Relaxed point defects in IrAsSe (P21)

Each is one defect in a periodic cell, named by the atoms that it adds and removes. Nearby atoms may have rearranged, and its site needn't be the most stable one. Unless it was free, the lattice is the bulk crystal's, which may come from another functional.

One As vacancy (As23Ir24Se24, net moment 1 μB), relaxed in r2SCAN+rVV10:
71
Lattice="-0.0026 5.9553 -8.415 -8.4229 5.9553 0.0003 16.8485 0 8.4144" pbc="T T T"
Ir 1.025 5.923 -7.391
Se -4.143 8.255 -7.353
Se -5.274 11.218 -6.242
As -0.031 5.208 -5.261
Se -2.02 6.629 -5.255
Ir -1.121 8.991 -5.318
Ir -5.256 8.904 -5.232
As 3.149 6.661 -4.236
As -3.17 9.661 -4.196
Ir -3.171 5.933 -3.184
Ir 1.108 5.911 -3.185
Ir 5.242 5.935 -3.189
Ir 9.485 5.949 -3.179
As -8.392 8.192 -3.154
Se 1.832 9.461 -3.152
Se 2.037 3.639 -3.148
Se -3.106 8.243 -2.204
Se 5.245 8.243 -2.175
Se 7.382 5.231 -2.045
Se -1.024 5.295 -2.044
Se -4.29 5.289 -1.062
Se 4.121 5.298 -1.072
Se 12.538 5.273 -1.071
As -6.3 6.696 -1.052
As 2.086 6.706 -1.076
As 10.539 6.683 -1.067
Ir -1.019 2.952 -1.015
Ir 3.142 2.969 -1.041
Ir -1.048 8.929 -0.95
Ir 3.099 8.914 -1.035
Ir 7.384 8.904 -1.034
As 7.389 6.663 -0.055
As 1.054 3.684 0.049
As -1.038 6.669 -0.02
As 9.458 9.64 0.035
As 9.459 3.699 0.067
Se 4.287 2.302 1.05
As -2.132 3.73 1.041
Ir -3.133 5.944 1.04
Ir 1.037 5.929 1.028
Ir 5.298 5.936 1.011
Ir 9.454 5.932 1.032
Ir 13.71 5.944 1.029
As 6.304 3.715 1.068
Se 4.284 8.259 1.057
As 6.295 9.666 1.053
Se 1.036 2.263 2.049
Se 9.474 2.269 2.046
Se 9.458 8.23 2.029
Se 3.157 5.253 2.178
Se 11.581 5.258 2.18
Se 6.386 0.677 3.15
As -0.043 5.22 3.129
Se 6.384 6.616 3.142
Ir 3.168 2.941 3.182
Ir 11.603 2.942 3.194
Ir 7.348 2.985 3.167
As 8.385 5.215 3.156
Ir 7.341 8.943 3.171
As 5.242 3.683 4.245
As 13.692 3.686 4.246
As 3.144 6.64 4.183
As 11.58 6.662 4.177
Ir 5.241 5.925 5.23
Ir 9.501 5.966 5.249
As 8.459 2.225 5.266
Se 10.456 3.64 5.27
Se 13.696 2.282 6.242
Se 7.379 5.248 6.38
Ir 11.557 2.966 7.383
As 15.807 0.701 8.374
